Relaxed point defects in Nb5Si3 (P63/mcm)

Each is one defect in a periodic cell, named by the atoms that it adds and removes. Nearby atoms may have rearranged, and its site needn't be the most stable one. Unless it was free, the lattice is the bulk crystal's, which may come from another functional.

One interstitial Br atom (BrNb40Si24), relaxed in r2SCAN with the lattice free:
65
Lattice="-7.5712 0 -5.2732 7.5977 0 -5.3112 0 -13.1346 0" pbc="T T T"
Nb -0.984 -11.381 -9.428
Si 1.536 -10.496 -9.365
Si 1.536 -2.638 -9.365
Nb -0.984 -1.753 -9.428
Si 0.838 -6.567 -9.23
Nb 3.77 -10.944 -7.962
Nb 0.022 -8.775 -7.951
Nb 0.022 -4.359 -7.951
Nb 3.77 -2.19 -7.962
Br 0.022 0 -7.951
Nb -3.726 -10.944 -7.941
Nb -3.726 -2.19 -7.941
Nb 4.765 -8.183 -6.671
Si -0.794 -6.567 -6.673
Nb 4.765 -4.951 -6.671
Si -4.634 0 -6.682
Si -5.266 -9.159 -6.608
Si 2.344 -9.087 -6.625
Nb -2.831 -8.198 -6.633
Nb -5.668 -6.567 -6.558
Nb 1.89 -6.567 -6.586
Nb -2.831 -4.936 -6.633
Si -5.266 -3.975 -6.608
Si 2.344 -4.047 -6.625
Nb 1.028 -11.381 -6.475
Si -1.491 -10.496 -6.538
Si -1.491 -2.638 -6.538
Nb 1.028 -1.753 -6.475
Nb -1.988 0 -6.465
Si 3.073 0 -6.522
Nb -3.777 -10.969 -5.296
Nb 3.808 -10.89 -5.315
Nb 0.032 -8.729 -5.299
Nb 0.032 -4.405 -5.299
Nb -3.777 -2.165 -5.296
Nb 3.808 -2.244 -5.315
Nb -5.565 0 -4.127
Si 4.543 0 -4.108
Nb -0.907 -11.478 -3.973
Si -2.287 -9.159 -3.984
Si 5.271 -9.087 -4.005
Nb -4.722 -8.198 -3.959
Nb 2.85 -8.183 -3.959
Nb -1.886 -6.567 -4.034
Nb 5.725 -6.567 -4.044
Nb 2.85 -4.951 -3.959
Nb -4.722 -4.936 -3.959
Si -2.287 -3.975 -3.984
Si 5.271 -4.047 -4.005
Nb -0.907 -1.656 -3.973
Nb 1.883 0 -3.979
Si 1.53 -10.518 -3.925
Si 0.819 -6.567 -3.945
Si 1.53 -2.616 -3.925
Si -2.919 0 -3.909
Nb 0.009 -8.742 -2.659
Nb 0.009 -4.392 -2.659
Si -1.512 -10.518 -1.393
Si -0.802 -6.567 -1.374
Si -1.512 -2.616 -1.393
Nb 0.925 -11.478 -1.345
Nb 0.925 -1.656 -1.345
Nb -1.865 0 -1.339
Nb -0.014 -8.729 -0.02
Nb -0.014 -4.405 -0.02
